Relaxed structures from a DFT study of Al at the coincidence interface of Ir(111) with β-Si3N4(0001)

They can include metastable forms and reference structures, such as a clean host or a free molecule. Learned potentials proposed many of the starting structures, and made any amorphous part.

A periodic cell (AlIr107), relaxed in r2SCAN:
108
Lattice="11.5349 0 0 0 11.5349 0 0 0 11.5349" pbc="T T T"
Ir 3.856 0 0.001
Al 7.689 0 0
Ir 11.523 -0.001 -0.001
Ir 1.922 1.922 0.001
Ir 5.774 1.916 0
Ir 9.606 1.916 0
Ir 7.689 3.833 0.001
Ir 0.008 3.854 0
Ir 3.836 3.854 -0.001
Ir 1.922 5.767 0
Ir 5.768 5.767 0
Ir 9.611 5.767 0.001
Ir 0.008 7.681 0.001
Ir 3.836 7.681 0
Ir 7.689 7.702 0
Ir 1.922 9.612 0
Ir 5.773 9.619 0
Ir 9.605 9.619 0.001
Ir 1.922 0 1.921
Ir 5.772 0 1.918
Ir 9.607 -0.001 1.917
Ir 3.848 1.923 1.923
Ir 7.689 1.916 1.917
Ir 11.532 1.922 1.923
Ir 1.922 3.844 1.926
Ir 5.766 3.842 1.923
Ir 9.611 3.841 1.923
Ir -0.001 5.768 1.926
Ir 3.845 5.768 1.926
Ir 7.69 5.768 1.921
Ir 1.922 7.69 1.926
Ir 5.767 7.692 1.923
Ir 9.613 7.692 1.923
Ir 3.847 9.612 1.923
Ir 7.69 9.618 1.916
Ir 11.532 9.613 1.923
Ir 7.689 0 3.834
Ir 1.922 1.926 3.845
Ir 5.766 1.923 3.843
Ir 9.612 1.922 3.842
Ir 3.846 3.844 3.844
Ir 11.533 3.843 3.844
Ir 1.921 5.767 3.847
Ir 5.763 5.767 3.845
Ir 9.616 5.767 3.845
Ir 3.846 7.691 3.844
Ir 11.533 7.692 3.844
Ir 1.922 9.609 3.845
Ir 5.767 9.612 3.842
Ir 9.612 9.613 3.842
Ir 0.008 0 3.854
Ir 3.836 0 3.854
Ir 7.689 3.854 3.854
Ir 7.69 7.681 3.853
Ir 1.922 0 5.768
Ir 5.768 0 5.768
Ir 9.611 0 5.768
Ir -0.001 1.926 5.768
Ir 3.845 1.926 5.768
Ir 7.69 1.922 5.768
Ir 1.922 3.845 5.768
Ir 5.763 3.845 5.768
Ir 9.616 3.845 5.768
Ir 0.001 5.767 5.767
Ir 3.843 5.768 5.768
Ir 7.689 5.767 5.768
Ir 1.922 7.689 5.768
Ir 5.763 7.69 5.768
Ir 9.616 7.69 5.768
Ir -0.001 9.609 5.768
Ir 3.845 9.609 5.767
Ir 7.689 9.613 5.767
Ir 0.008 0 7.682
Ir 3.836 0 7.681
Ir 7.69 0 7.701
Ir 1.922 1.926 7.69
Ir 5.767 1.922 7.693
Ir 9.612 1.922 7.693
Ir 3.846 3.843 7.691
Ir 11.533 3.844 7.692
Ir 7.689 3.854 7.682
Ir 1.923 5.768 7.689
Ir 5.763 5.768 7.69
Ir 9.616 5.767 7.69
Ir 3.846 7.692 7.691
Ir 7.689 7.681 7.681
Ir 11.533 7.691 7.691
Ir 1.922 9.609 7.69
Ir 5.767 9.613 7.693
Ir 9.613 9.611 7.692
Ir 1.922 0 9.614
Ir 5.772 0 9.618
Ir 9.607 -0.001 9.618
Ir 3.847 1.922 9.613
Ir 7.689 1.916 9.619
Ir 11.532 1.923 9.612
Ir 1.922 3.844 9.609
Ir 5.766 3.843 9.612
Ir 9.612 3.842 9.612
Ir -0.001 5.767 9.609
Ir 3.845 5.767 9.609
Ir 7.689 5.767 9.614
Ir 1.922 7.69 9.609
Ir 5.767 7.694 9.613
Ir 9.613 7.692 9.613
Ir 3.847 9.612 9.612
Ir 7.69 9.619 9.619
Ir 11.531 9.612 9.613

A periodic cell (AlIr108), relaxed in r2SCAN:
109
Lattice="11.5349 0 0 0 11.5349 0 0 0 11.5349" pbc="T T T"
Al 0.002 1.913 0.011
Ir 2.254 1.914 0.011
Ir 5.774 1.915 0.01
Ir 9.288 1.916 0.009
Ir 3.885 3.885 0.01
Ir 7.662 3.887 0.01
Ir 0.006 4.165 0.01
Ir 1.977 5.794 0.009
Ir 5.774 5.767 0.009
Ir 9.57 5.794 0.01
Ir 0.006 7.682 0.01
Ir 3.857 7.682 0.009
Ir 7.689 7.683 0.011
Ir 1.978 9.57 0.01
Ir 5.772 9.598 0.01
Ir 9.57 9.571 0.01
Ir 0.007 11.198 0.009
Ir 3.884 11.479 0.01
Ir 7.661 11.478 0.01
Ir 9.626 0 1.925
Ir 1.922 3.832 1.926
Ir 5.774 3.846 1.942
Ir 9.625 3.83 1.926
Ir 3.86 5.768 1.936
Ir 7.687 5.768 1.937
Ir 1.937 7.682 1.942
Ir 5.773 7.682 1.931
Ir 9.61 7.682 1.941
Ir 3.86 9.596 1.937
Ir 7.687 9.596 1.936
Ir 1.921 11.533 1.927
Ir 5.774 11.519 1.942
Ir 3.886 1.915 1.98
Ir 7.662 1.915 1.981
Ir 0.006 5.793 1.981
Ir 0.005 9.57 1.98
Ir 0.008 1.915 2.261
Ir 1.978 1.914 3.89
Ir 5.773 1.915 3.863
Ir 9.571 1.914 3.889
Ir 3.861 3.841 3.864
Ir 7.687 3.843 3.864
Ir 0.006 3.886 3.889
Ir 1.933 5.769 3.864
Ir 5.774 5.762 3.856
Ir 9.613 5.769 3.865
Ir 0.005 7.681 3.862
Ir 3.853 7.682 3.857
Ir 7.694 7.683 3.857
Ir 1.933 9.596 3.865
Ir 5.774 9.603 3.856
Ir 9.614 9.596 3.864
Ir 0.006 11.479 3.889
Ir 3.859 11.523 3.864
Ir 7.687 11.522 3.864
Ir 0.006 1.915 5.777
Ir 3.858 1.916 5.778
Ir 7.689 1.914 5.777
Ir 1.938 3.846 5.778
Ir 5.774 3.837 5.778
Ir 9.61 3.845 5.777
Ir 0.007 5.766 5.777
Ir 3.853 5.762 5.778
Ir 7.694 5.761 5.777
Ir 1.927 7.681 5.777
Ir 5.774 7.683 5.777
Ir 9.62 7.684 5.777
Ir 0.005 9.598 5.778
Ir 3.853 9.603 5.777
Ir 7.695 9.604 5.777
Ir 1.937 11.519 5.778
Ir 5.774 11.528 5.777
Ir 9.609 11.519 5.777
Ir 1.977 1.915 7.666
Ir 5.773 1.915 7.692
Ir 9.57 1.916 7.665
Ir 3.86 3.842 7.69
Ir 7.688 3.841 7.691
Ir 0.006 3.885 7.665
Ir 1.933 5.769 7.691
Ir 5.773 5.762 7.699
Ir 9.614 5.769 7.69
Ir 0.007 7.683 7.693
Ir 3.854 7.682 7.697
Ir 7.695 7.683 7.698
Ir 1.935 9.595 7.69
Ir 5.774 9.603 7.699
Ir 9.614 9.596 7.691
Ir 0.006 11.479 7.666
Ir 3.861 11.522 7.69
Ir 7.687 11.523 7.691
Ir 0.005 1.915 9.296
Ir 3.884 1.914 9.575
Ir 7.661 1.915 9.573
Ir 1.922 3.831 9.628
Ir 5.773 3.846 9.612
Ir 9.626 3.831 9.629
Ir 0.007 5.794 9.575
Ir 3.86 5.769 9.618
Ir 7.687 5.769 9.618
Ir 1.937 7.682 9.613
Ir 5.774 7.683 9.624
Ir 9.61 7.682 9.613
Ir 0.006 9.571 9.573
Ir 3.86 9.596 9.618
Ir 7.687 9.597 9.618
Ir 1.923 11.534 9.628
Ir 5.773 11.519 9.612
Ir 9.625 11.534 9.629

A periodic cell (AlIr125N96Si72), relaxed in r2SCAN with the first 67 atoms held:
294
Lattice="13.5935 0 0 -6.7967 11.7723 0 -0.6622 -0.2067 22.9038" pbc="T T T"
Ir -0.175 1.789 1.442
Ir 5.171 1.795 1.435
Ir 10.735 1.868 1.389
Ir 0.954 4.197 1.37
Ir -2.969 6.338 1.383
Ir -3.002 11.196 1.44
Ir -0.253 11.193 1.434
Ir 9.219 4.051 1.47
Ir 7.773 6.46 1.53
Ir -0.32 6.565 1.455
Ir 2.485 6.605 1.521
Ir 5.256 11.116 1.526
Ir -1.621 4.132 1.635
Ir 3.691 4.161 1.587
Ir 6.486 4.155 1.584
Ir -4.312 8.729 1.578
Ir 1.13 8.877 1.57
Ir 3.842 8.855 1.643
Ir -5.702 11.151 1.582
Ir 2.544 11.29 1.57
Ir 2.469 1.737 1.694
Ir 7.839 1.787 1.68
Ir 5.148 6.513 1.658
Ir 6.515 8.815 1.656
Ir -1.596 8.893 1.679
Si 2.797 -0.15 20.997
N 4.523 0.003 20.964
N 11.264 1.145 21
N 2.027 1.412 20.97
N 6.979 1.462 20.963
Si 5.244 1.575 20.997
N 0.154 5.288 21.009
N 8.917 5.367 21.014
N -2.249 8.92 20.965
N 1.953 9.21 21.017
N 6.962 9.413 21.047
Si -1.275 10.36 20.984
Si -1.239 2.528 21.108
Si 9.57 3.732 21.108
N 4.636 4.958 21.062
Si -1.589 5.54 21.111
Si 5.614 6.447 21.135
Si 2.742 7.613 21.112
Si 5.185 9.518 21.121
N -2.284 3.933 21.216
N 4.514 7.858 21.194
N 8.872 -0.081 22.366
Si 10.645 0.282 22.378
Si 7.887 1.444 22.43
Si 1.595 2.211 22.436
N 4.719 2.359 22.413
N 2.426 3.825 22.381
Si 4.23 4.003 22.446
Si 1.222 5.179 22.379
Si 8.481 6.345 22.387
N 6.786 6.453 22.375
N 2.162 6.594 22.355
N -4.546 8.063 22.375
Si -2.733 8.147 22.429
Si -5.604 9.538 22.435
Si 1.342 10.043 22.408
N -0.333 10.408 22.403
N 4.593 10.528 22.363
N -4.419 10.777 22.409
N -0.151 2.511 22.5
N 9.013 2.805 22.5
N -2.12 6.487 22.5
Ir 11.986 1.024 3.636
Ir 1.075 5.69 3.633
Ir 9.281 5.683 3.642
Ir 3.868 0.969 3.734
Ir 6.502 0.971 3.744
Ir 5.15 3.342 3.747
Ir -4.324 10.392 3.737
Ir 1.114 10.441 3.74
Ir -1.617 10.468 3.732
Ir 1.077 0.988 3.798
Ir 9.285 1.031 3.804
Ir -0.255 3.341 3.784
Ir 2.431 3.34 3.826
Ir 7.911 3.363 3.783
Ir 10.626 3.36 3.804
Ir -1.608 5.693 3.783
Ir 3.778 5.709 3.783
Ir 6.53 5.676 3.782
Ir -2.961 8.031 3.801
Ir -0.246 8.044 3.768
Ir 7.91 8.026 3.758
Ir 2.44 8.073 3.771
Ir 5.171 8.059 3.82
Ir 6.555 10.419 3.802
Ir 3.841 10.452 3.759
Ir 7.91 0.219 5.93
Ir -4.349 7.257 5.929
Ir -2.981 9.623 5.945
Ir -0.258 9.629 5.944
Ir -0.272 0.194 6.01
Ir 2.445 0.21 5.974
Ir 5.173 0.215 5.983
Ir 10.637 0.192 5.984
Ir -1.616 2.537 5.974
Ir 1.084 2.552 6.008
Ir 3.82 2.556 5.963
Ir 6.55 2.562 5.968
Ir 9.269 2.579 5.992
Ir -2.981 4.926 5.976
Ir -0.238 4.908 5.971
Ir 2.454 4.927 5.966
Ir 5.155 4.9 5.973
Ir 7.892 4.931 5.983
Ir -1.6 7.254 5.952
Ir 1.131 7.271 5.973
Ir 3.805 7.273 6.008
Ir 6.533 7.254 5.99
Ir -5.686 9.623 5.968
Ir 2.464 9.631 5.971
Ir 5.188 9.623 6.014
Ir -0.243 6.483 8.134
Ir -1.615 8.816 8.114
Ir 1.1 8.832 8.141
Ir -2.966 11.173 8.126
Ir -0.182 11.245 8.141
Ir -0.263 1.751 8.237
Ir 2.5 1.752 8.202
Ir 5.198 1.779 8.172
Ir 7.92 1.786 8.176
Ir 10.643 1.789 8.197
Ir -1.6 4.134 8.153
Ir 1.101 4.14 8.201
Ir 3.807 4.129 8.176
Ir 6.549 4.122 8.182
Ir 9.273 4.138 8.211
Ir -3.023 6.517 8.181
Ir 5.16 6.459 8.188
Ir 7.915 6.475 8.185
Ir -4.323 8.823 8.173
Ir 3.804 8.823 8.194
Ir 6.529 8.811 8.199
Ir -5.695 11.194 8.21
Ir 2.484 11.194 8.153
Ir 2.427 6.481 8.347
Ir 5.172 11.152 8.303
Ir -1.662 5.805 10.242
Ir -1.484 10.409 10.171
Ir 9.301 0.992 10.322
Ir 2.463 3.325 10.331
Ir -0.273 8.018 10.288
Ir 7.953 8.036 10.322
Ir 1.158 10.383 10.349
Ir 3.912 0.912 10.408
Ir 1.176 1.04 10.441
Ir 6.713 0.979 10.429
Ir -0.226 3.26 10.421
Ir 5.218 3.283 10.402
Ir 7.958 3.354 10.417
Ir 10.695 3.383 10.429
Ir 6.549 5.688 10.391
Ir 5.142 8.005 10.362
Ir -4.329 10.412 10.364
Ir 11.911 0.92 10.463
Ir 3.822 5.557 10.465
Ir 9.224 5.772 10.477
Ir 6.605 10.316 10.458
Ir 0.975 5.617 10.581
Ir -2.921 8.198 10.572
Ir 2.33 7.993 10.662
Ir 3.793 10.351 10.687
N 2.15 9.662 11.974
Si 5.174 1.864 12.399
Si 9.333 3.78 12.436
Si -1.42 10.391 12.431
Al -0.114 0.069 12.47
N 4.329 0.227 12.507
N 6.797 1.352 12.499
Si -1.162 2.678 12.505
N -2.433 3.869 12.532
N 0.12 5.439 12.535
N 8.987 5.441 12.527
Si -1.604 5.552 12.497
Si 5.786 6.305 12.461
Si 3.229 6.899 12.504
N 4.801 7.839 12.513
N -2.344 8.92 12.491
Si 5.044 9.564 12.527
Si -4.13 11.475 12.461
N 1.498 1.044 12.62
N 11.837 0.995 12.642
N 4.254 5.409 12.643
N 6.766 9.947 12.657
Si 1.539 10.236 13.642
N 9.047 0.095 13.674
N 2.199 3.899 13.745
Si 7.923 1.458 13.77
N -4.654 7.918 13.779
Si -2.869 8.053 13.838
N -0.249 10.343 13.75
Si 10.791 0.24 13.871
Si 1.458 2.309 13.874
N 4.699 2.644 13.879
N 8.935 2.894 13.875
Si 3.913 4.196 13.88
Si 1.139 5.344 13.866
Si 8.36 6.27 13.861
N -2.138 6.441 13.907
N 2.239 6.737 13.91
Si -5.649 9.358 13.877
N -0.235 2.665 13.99
N 6.613 6.331 13.955
N 4.539 10.353 13.998
N -4.518 10.665 13.96
N 1.971 9.318 15.145
N 4.522 0.032 15.227
Si -1.238 10.338 15.236
N 11.305 1.084 15.319
N 1.997 1.447 15.303
N 6.98 1.47 15.265
Si 5.225 1.675 15.266
Si 9.501 3.768 15.299
N -2.327 3.957 15.304
N 4.473 5.008 15.334
N 0.17 5.406 15.325
N 8.82 5.394 15.319
Si -1.602 5.581 15.326
Si 5.54 6.417 15.337
Si 2.705 7.696 15.269
N 4.484 7.856 15.276
N -2.295 8.905 15.281
N 6.947 9.332 15.322
Si -4.035 11.602 15.321
Si -1.275 2.551 15.364
Si 5.175 9.48 15.36
Si 1.515 10.165 16.642
N 9.029 0.018 16.667
Si 10.789 0.207 16.742
Si 7.983 1.458 16.691
Si 1.51 2.332 16.738
N 4.737 2.521 16.72
N 9.014 2.904 16.74
N 2.227 3.956 16.722
Si 1.183 5.402 16.736
Si 8.308 6.248 16.741
N 2.201 6.859 16.727
N -4.57 7.875 16.72
Si -2.8 8.059 16.72
Si -5.617 9.306 16.744
N -0.249 10.324 16.673
N -4.576 10.75 16.743
N -0.26 2.499 16.78
Si 3.995 4.135 16.755
N -2.07 6.44 16.767
N 6.536 6.417 16.766
N 4.716 10.358 16.785
N 4.509 0.016 18.12
N 7.003 1.467 18.137
Si 5.229 1.639 18.145
N -2.277 8.903 18.149
N 2.003 9.3 18.109
Si -1.241 10.35 18.124
N 11.309 1.059 18.172
N 2.002 1.455 18.16
Si -1.254 2.505 18.215
Si 9.532 3.756 18.188
N -2.295 3.94 18.218
N 4.519 4.986 18.192
N 0.195 5.402 18.174
N 8.794 5.37 18.171
Si -1.573 5.564 18.2
Si 5.55 6.435 18.213
Si 2.736 7.683 18.173
N 4.502 7.865 18.205
N 6.986 9.322 18.185
Si 5.216 9.486 18.215
Si -4.054 11.604 18.164
N 9.044 0.004 19.611
Si 10.806 0.198 19.6
Si 8.007 1.452 19.57
Si 1.518 2.327 19.594
N -0.254 2.489 19.644
N 4.743 2.501 19.583
N 9.035 2.902 19.631
N 2.25 3.949 19.643
Si 4.032 4.123 19.628
Si 1.196 5.384 19.6
Si 8.317 6.233 19.608
N -2.052 6.42 19.642
N 6.557 6.433 19.634
N 2.243 6.812 19.606
N -4.562 7.862 19.635
Si -2.788 8.037 19.582
Si -5.606 9.313 19.617
Si 1.517 10.145 19.57
N -0.241 10.334 19.554
N 4.718 10.351 19.633
N -4.557 10.739 19.586

A periodic cell (AlIr124N96Si72), relaxed in r2SCAN with the first 67 atoms held:
293
Lattice="13.5935 0 0 -6.7967 11.7723 0 -0.6622 -0.2067 22.9038" pbc="T T T"
Ir -0.175 1.789 1.442
Ir 5.171 1.795 1.435
Ir 10.735 1.868 1.389
Ir 0.954 4.197 1.37
Ir -2.969 6.338 1.383
Ir -3.002 11.196 1.44
Ir -0.253 11.193 1.434
Ir 9.219 4.051 1.47
Ir 7.773 6.46 1.53
Ir -0.32 6.565 1.455
Ir 2.485 6.605 1.521
Ir 5.256 11.116 1.526
Ir -1.621 4.132 1.635
Ir 3.691 4.161 1.587
Ir 6.486 4.155 1.584
Ir -4.312 8.729 1.578
Ir 1.13 8.877 1.57
Ir 3.842 8.855 1.643
Ir -5.702 11.151 1.582
Ir 2.544 11.29 1.57
Ir 2.469 1.737 1.694
Ir 7.839 1.787 1.68
Ir 5.148 6.513 1.658
Ir 6.515 8.815 1.656
Ir -1.596 8.893 1.679
Si 2.797 -0.15 20.997
N 4.523 0.003 20.964
N 11.264 1.145 21
N 2.027 1.412 20.97
N 6.979 1.462 20.963
Si 5.244 1.575 20.997
N 0.154 5.288 21.009
N 8.917 5.367 21.014
N -2.249 8.92 20.965
N 1.953 9.21 21.017
N 6.962 9.413 21.047
Si -1.275 10.36 20.984
Si -1.239 2.528 21.108
Si 9.57 3.732 21.108
N 4.636 4.958 21.062
Si -1.589 5.54 21.111
Si 5.614 6.447 21.135
Si 2.742 7.613 21.112
Si 5.185 9.518 21.121
N -2.284 3.933 21.216
N 4.514 7.858 21.194
N 8.872 -0.081 22.366
Si 10.645 0.282 22.378
Si 7.887 1.444 22.43
Si 1.595 2.211 22.436
N 4.719 2.359 22.413
N 2.426 3.825 22.381
Si 4.23 4.003 22.446
Si 1.222 5.179 22.379
Si 8.481 6.345 22.387
N 6.786 6.453 22.375
N 2.162 6.594 22.355
N -4.546 8.063 22.375
Si -2.733 8.147 22.429
Si -5.604 9.538 22.435
Si 1.342 10.043 22.408
N -0.333 10.408 22.403
N 4.593 10.528 22.363
N -4.419 10.777 22.409
N -0.151 2.511 22.5
N 9.013 2.805 22.5
N -2.12 6.487 22.5
Ir 11.98 1.029 3.634
Ir 1.071 5.694 3.634
Ir 3.866 0.969 3.735
Ir 6.499 0.972 3.744
Ir 9.276 5.689 3.651
Ir -4.33 10.393 3.739
Ir 1.107 10.445 3.74
Ir -1.624 10.465 3.741
Ir 1.071 0.991 3.799
Ir 9.279 1.035 3.807
Ir -0.259 3.345 3.787
Ir 2.424 3.344 3.827
Ir 5.141 3.345 3.756
Ir 7.906 3.372 3.784
Ir 10.624 3.364 3.819
Ir -1.614 5.698 3.784
Ir 3.772 5.713 3.782
Ir 6.528 5.688 3.789
Ir -2.969 8.035 3.808
Ir -0.251 8.047 3.774
Ir 7.903 8.039 3.778
Ir 2.435 8.077 3.772
Ir 5.167 8.063 3.825
Ir 6.548 10.421 3.796
Ir 3.838 10.456 3.763
Ir 7.904 0.228 5.939
Ir -0.282 0.205 6.005
Ir 2.435 0.212 5.97
Ir 5.163 0.221 5.991
Ir 10.63 0.206 5.988
Ir -1.63 2.547 5.977
Ir 1.082 2.552 6.014
Ir 3.814 2.558 5.967
Ir 6.547 2.568 5.97
Ir 9.257 2.591 6.003
Ir -2.998 4.943 5.983
Ir -0.246 4.915 5.97
Ir 2.448 4.927 5.973
Ir 5.152 4.906 5.971
Ir 7.88 4.939 5.993
Ir -4.364 7.267 5.952
Ir -1.612 7.26 5.962
Ir 1.121 7.275 5.977
Ir 3.797 7.278 6.012
Ir 6.523 7.266 6.016
Ir -5.699 9.629 5.977
Ir -2.995 9.629 5.957
Ir -0.267 9.633 5.952
Ir 2.452 9.638 5.968
Ir 5.18 9.634 6.024
Ir -0.251 6.487 8.145
Ir -1.632 8.823 8.121
Ir 1.089 8.839 8.146
Ir -2.991 11.184 8.139
Ir 2.474 11.205 8.15
Ir -0.193 11.253 8.141
Ir 2.461 1.736 8.235
Ir -0.278 1.762 8.23
Ir 5.186 1.793 8.177
Ir 7.91 1.8 8.183
Ir 10.636 1.804 8.225
Ir 1.088 4.135 8.217
Ir 3.791 4.133 8.178
Ir 6.531 4.134 8.188
Ir -1.619 4.155 8.15
Ir 9.259 4.167 8.227
Ir -3.057 6.54 8.197
Ir 5.151 6.463 8.184
Ir -4.361 8.838 8.24
Ir 3.79 8.835 8.194
Ir 6.512 8.844 8.231
Ir -5.717 11.225 8.197
Ir 2.414 6.482 8.344
Ir 7.898 6.532 8.264
Ir 5.17 11.173 8.325
Ir -1.491 10.414 10.168
Ir 9.276 0.997 10.33
Ir 2.455 3.316 10.33
Ir -1.682 5.844 10.254
Ir -0.288 8.033 10.293
Ir 5.064 7.977 10.337
Ir 3.954 0.91 10.381
Ir 6.715 0.979 10.434
Ir -0.212 3.221 10.396
Ir 5.199 3.284 10.412
Ir 7.948 3.366 10.419
Ir 10.686 3.427 10.413
Ir 6.529 5.691 10.386
Ir 1.161 10.384 10.359
Ir -4.329 10.502 10.353
Ir 11.874 0.933 10.483
Ir 3.806 5.554 10.478
Ir 9.206 5.809 10.506
Ir 7.836 8.139 10.498
Ir 6.587 10.481 10.492
Ir 0.962 5.604 10.574
Ir -2.942 8.217 10.572
Ir 2.306 7.992 10.665
Ir 3.794 10.344 10.665
Al 1.072 1.063 10.751
N 2.172 9.656 11.967
N 7.022 9.323 12.344
Si 5.192 1.838 12.417
Si 5.254 9.524 12.435
Si -1.417 10.382 12.435
N 4.363 0.2 12.494
N 11.58 1.098 12.512
N 1.734 1.26 12.509
N 6.83 1.356 12.498
Si -1.159 2.578 12.496
Si 9.392 3.761 12.455
N -2.383 3.869 12.501
N 0.16 5.403 12.519
N 8.996 5.415 12.525
Si -1.565 5.522 12.499
Si 5.793 6.307 12.474
Si 3.233 6.899 12.51
N 4.787 7.821 12.471
N -2.328 8.901 12.485
Si -4.162 11.566 12.468
N 4.263 5.402 12.65
Si 1.556 10.221 13.644
N 9.083 0.048 13.684
N -0.234 10.328 13.745
Si 10.867 0.215 13.784
Si 7.967 1.423 13.776
Si 1.483 2.288 13.842
N 2.214 3.908 13.782
N -4.564 7.868 13.826
Si -2.812 8.018 13.846
Si -5.575 9.296 13.807
N 4.721 2.637 13.882
N 8.962 2.874 13.878
Si 3.921 4.187 13.89
Si 1.165 5.329 13.874
Si 8.394 6.251 13.877
N -2.086 6.412 13.905
N 2.242 6.743 13.91
N 4.767 10.359 13.876
N -4.553 10.691 13.913
N -0.224 2.609 13.956
N 6.642 6.323 13.953
N 2.013 9.316 15.142
N 4.529 0.018 15.215
N 4.517 7.853 15.25
Si -1.222 10.332 15.235
N 11.328 1.05 15.276
N 2.015 1.445 15.299
N 7.001 1.448 15.262
Si 5.241 1.661 15.265
Si -1.252 2.507 15.333
Si 9.528 3.741 15.305
N -2.304 3.928 15.297
N 4.495 5.003 15.337
N 0.189 5.389 15.326
N 8.842 5.366 15.327
Si -1.578 5.55 15.33
Si 5.565 6.411 15.334
Si 2.739 7.691 15.267
N -2.259 8.889 15.281
N 7.006 9.291 15.266
Si 5.25 9.475 15.296
Si -4.045 11.6 15.298
Si 1.538 10.16 16.638
N 9.05 0.007 16.669
Si 10.816 0.191 16.702
Si 8.001 1.441 16.693
Si 1.524 2.32 16.725
N 4.756 2.513 16.718
N 9.031 2.886 16.746
N 2.245 3.948 16.733
Si 1.203 5.391 16.736
Si 8.329 6.234 16.743
N 2.222 6.852 16.723
N -4.546 7.858 16.729
Si -2.78 8.044 16.718
Si -5.593 9.289 16.714
N -0.229 10.318 16.671
N 4.75 10.342 16.731
N -4.561 10.738 16.726
N -0.247 2.486 16.765
Si 4.011 4.127 16.755
N -2.055 6.423 16.763
N 6.556 6.408 16.767
N 4.52 0.007 18.116
N 7.013 1.457 18.137
Si 5.24 1.631 18.144
N -2.262 8.894 18.146
N 2.017 9.296 18.109
Si -1.228 10.344 18.119
N 11.323 1.044 18.15
N 2.01 1.447 18.157
Si -1.242 2.493 18.198
Si 9.544 3.746 18.19
N -2.284 3.931 18.218
N 4.531 4.98 18.193
N 0.207 5.398 18.172
N 8.804 5.359 18.177
Si -1.562 5.554 18.2
Si 5.562 6.43 18.208
Si 2.749 7.677 18.171
N 4.514 7.859 18.196
N 7 9.315 18.161
Si 5.23 9.481 18.184
Si -4.047 11.595 18.152
N 9.052 0.001 19.613
Si 10.816 0.195 19.585
Si 8.013 1.447 19.571
Si 1.52 2.321 19.586
N -0.252 2.483 19.641
N 4.749 2.497 19.581
N 9.041 2.897 19.635
N 2.255 3.945 19.647
Si 4.037 4.119 19.625
Si 1.203 5.38 19.599
Si 8.321 6.231 19.605
N -2.047 6.416 19.641
N 6.562 6.432 19.636
N 2.25 6.809 19.607
N -4.558 7.86 19.637
Si -2.784 8.034 19.578
Si -5.605 9.312 19.606
Si 1.524 10.143 19.566
N -0.235 10.332 19.556
N 4.729 10.345 19.616
N -4.553 10.736 19.582
